Relaxed structures from a DFT study of these cases:
- Nb in place of one Al atom in the top plane of the Al/Sc-terminated Al3Sc(111) surface
- Nb in place of one Al atom 2.5 Å below the Al/Sc-terminated Al3Sc(111) surface
- Nb in place of one Al atom 4.9 Å below the Al/Sc-terminated Al3Sc(111) surface

They can include metastable forms, forms that only their symmetry keeps from distorting, and reference structures, such as a clean host or a free molecule. Many lattices were held, and may come from another functional. Learned potentials proposed many of the starting structures, and made any amorphous part.

A slab (53 Al, 1 Nb and 18 Sc atoms), relaxed in rev-vdW-DF2 with the first 24 atoms held:
72
Lattice="10.0212 0 0 -5.0106 8.6786 0 0 0 25.3" pbc="T T F"
Sc 3.34 0 5.5
Al 8.351 0 5.5
Al 0.835 1.446 5.5
Al 5.846 1.446 5.5
Sc -1.67 2.893 5.5
Al 3.34 2.893 5.5
Al 0.835 4.339 5.5
Al 5.846 4.339 5.5
Al -1.67 5.786 5.5
Sc 3.34 5.786 5.5
Al -4.176 7.232 5.5
Al 0.835 7.232 5.5
Al 1.67 0 7.862
Sc 6.681 0 7.862
Al -0.835 1.446 7.862
Al 4.176 1.446 7.862
Sc 1.67 2.893 7.862
Al 6.681 2.893 7.862
Al -0.835 4.339 7.862
Al 4.175 4.339 7.862
Sc -3.34 5.786 7.862
Al 1.67 5.786 7.862
Al -0.835 7.232 7.862
Al 4.175 7.232 7.862
Sc -0.001 0.003 10.245
Al 5.015 0.003 10.243
Al 7.516 1.446 10.239
Al 2.503 1.45 10.241
Al 0.004 2.895 10.236
Sc 5.015 2.893 10.245
Al -2.506 4.344 10.235
Al 2.503 4.338 10.239
Sc 0.003 5.79 10.241
Al 5.015 5.786 10.241
Al -2.505 7.229 10.239
Al 2.506 7.237 10.243
Sc 3.333 -0.001 12.614
Al 8.359 0.009 12.621
Al 0.828 1.437 12.62
Al 5.85 1.457 12.621
Sc -1.661 2.908 12.612
Al 3.334 2.888 12.608
Al 0.841 4.34 12.604
Al 5.841 4.329 12.62
Al -1.672 5.791 12.605
Sc 3.344 5.779 12.614
Al 0.838 7.238 12.609
Al 5.845 7.224 12.608
Sc 1.659 2.892 14.95
Sc -3.336 5.776 14.95
Al 4.15 1.427 15.005
Al -0.843 4.326 15.005
Al 4.173 4.339 15.01
Al 1.71 5.768 15.018
Al 4.171 7.2 15.006
Al -0.87 7.258 15.017
Al -3.34 8.676 15.01
Sc 1.665 8.669 14.957
Al 9.132 1.474 15.058
Al 6.732 2.86 15.058
Sc 5.013 2.872 17.332
Sc 0.001 5.788 17.3
Sc 4.991 8.67 17.333
Al 2.497 1.417 17.446
Nb 7.48 1.385 17.414
Al 4.989 5.763 17.447
Al 4.972 0.012 17.455
Al -0.071 2.876 17.453
Al 7.537 4.269 17.452
Al 2.489 4.365 17.498
Al -2.475 7.231 17.498
Al 2.535 7.205 17.457

A slab (53 Al, 1 Nb and 18 Sc atoms), relaxed in rev-vdW-DF2 with the first 24 atoms held:
72
Lattice="10.0212 0 0 -5.0106 8.6786 0 0 0 25.3" pbc="T T F"
Sc 3.34 0 5.5
Al 8.351 0 5.5
Al 0.835 1.446 5.5
Al 5.846 1.446 5.5
Sc -1.67 2.893 5.5
Al 3.34 2.893 5.5
Al 0.835 4.339 5.5
Al 5.846 4.339 5.5
Al -1.67 5.786 5.5
Sc 3.34 5.786 5.5
Al -4.176 7.232 5.5
Al 0.835 7.232 5.5
Al 1.67 0 7.862
Sc 6.681 0 7.862
Al -0.835 1.446 7.862
Al 4.176 1.446 7.862
Sc 1.67 2.893 7.862
Al 6.681 2.893 7.862
Al -0.835 4.339 7.862
Al 4.175 4.339 7.862
Sc -3.34 5.786 7.862
Al 1.67 5.786 7.862
Al -0.835 7.232 7.862
Al 4.175 7.232 7.862
Sc 0.005 0 10.243
Al 5.015 0.002 10.238
Al 2.505 1.45 10.231
Al 7.515 1.446 10.232
Al 0.011 2.902 10.247
Sc 5.008 2.897 10.243
Al 2.501 4.34 10.241
Al -2.503 4.354 10.247
Sc 0.004 5.792 10.242
Al 5.013 5.787 10.231
Al -2.503 7.229 10.242
Al 2.504 7.237 10.238
Sc 3.334 0.005 12.614
Al 0.83 1.441 12.616
Al 5.836 1.434 12.618
Al 3.322 2.897 12.6
Sc 8.336 2.868 12.598
Al 5.842 4.333 12.616
Sc 3.346 5.783 12.614
Al -4.164 7.219 12.6
Al 0.829 7.224 12.62
Al 3.333 8.664 12.618
Al 0.791 4.351 12.672
Al -1.639 5.754 12.672
Al 4.162 1.399 15.012
Al -0.849 1.478 15.016
Sc 1.694 2.864 14.972
Al 6.714 2.897 15.016
Al 4.148 4.358 15.022
Al 1.634 5.761 15.019
Sc 6.642 5.792 14.972
Al -0.841 7.19 15.019
Al 4.139 7.198 15.013
Al -3.313 8.665 15.022
Sc 1.662 8.667 14.959
Nb -0.849 4.318 15.066
Sc 4.973 2.871 17.299
Sc 5.008 8.636 17.299
Al -0.042 2.836 17.423
Al 7.484 4.276 17.422
Sc -0.002 5.784 17.382
Al 4.939 0.003 17.468
Al 2.479 1.421 17.525
Al 7.514 1.446 17.485
Al 4.999 5.752 17.524
Al 2.542 7.173 17.468
Al 2.516 4.346 17.559
Al -2.507 7.247 17.558

A slab (53 Al, 1 Nb and 18 Sc atoms), relaxed in rev-vdW-DF2 with the first 24 atoms held:
72
Lattice="10.0212 0 0 -5.0106 8.6786 0 0 0 25.3" pbc="T T F"
Sc 3.34 0 5.5
Al 8.351 0 5.5
Al 0.835 1.446 5.5
Al 5.846 1.446 5.5
Sc -1.67 2.893 5.5
Al 3.34 2.893 5.5
Al 0.835 4.339 5.5
Al 5.846 4.339 5.5
Al -1.67 5.786 5.5
Sc 3.34 5.786 5.5
Al -4.176 7.232 5.5
Al 0.835 7.232 5.5
Al 1.67 0 7.862
Sc 6.681 0 7.862
Al -0.835 1.446 7.862
Al 4.176 1.446 7.862
Sc 1.67 2.893 7.862
Al 6.681 2.893 7.862
Al -0.835 4.339 7.862
Al 4.175 4.339 7.862
Sc -3.34 5.786 7.862
Al 1.67 5.786 7.862
Al -0.835 7.232 7.862
Al 4.175 7.232 7.862
Sc 10.012 0.001 10.24
Al 7.508 1.432 10.244
Al -0.014 2.893 10.229
Sc 4.99 2.857 10.221
Al 2.497 4.325 10.244
Sc 0.006 5.778 10.24
Al -2.512 7.22 10.243
Al 2.512 7.22 10.229
Al 2.485 1.447 10.257
Al 7.474 4.348 10.299
Al 5.039 5.754 10.299
Al 0.011 8.661 10.257
Al 0.831 1.401 12.627
Al 5.823 1.47 12.637
Sc 8.379 2.842 12.632
Al 3.373 2.885 12.637
Al 0.82 4.317 12.623
Nb 5.837 4.323 12.649
Al -1.742 5.749 12.616
Sc 3.283 5.785 12.632
Al 0.798 7.206 12.627
Al 5.851 7.151 12.616
Sc -1.678 8.664 12.624
Al 3.329 8.654 12.623
Al 4.134 1.375 15.048
Sc 1.64 2.85 14.975
Al 6.656 2.871 14.988
Al -0.869 4.265 15.041
Al 4.169 4.306 14.988
Sc 6.672 5.771 15.047
Al -0.855 7.215 15.009
Al 4.128 7.166 15.041
Sc 1.649 8.631 14.975
Al -3.345 8.652 15.009
Al 9.132 1.443 15.053
Al 1.695 5.737 15.053
Sc 4.977 2.835 17.332
Sc -0.031 5.734 17.304
Sc 4.982 8.625 17.304
Al 2.471 1.374 17.522
Al 7.504 1.421 17.546
Al -0.036 2.843 17.531
Al 2.49 4.316 17.546
Al 7.507 4.257 17.518
Al 4.944 5.737 17.518
Al 2.48 7.176 17.531
Al -0.045 8.613 17.522
Al -2.522 7.203 17.565
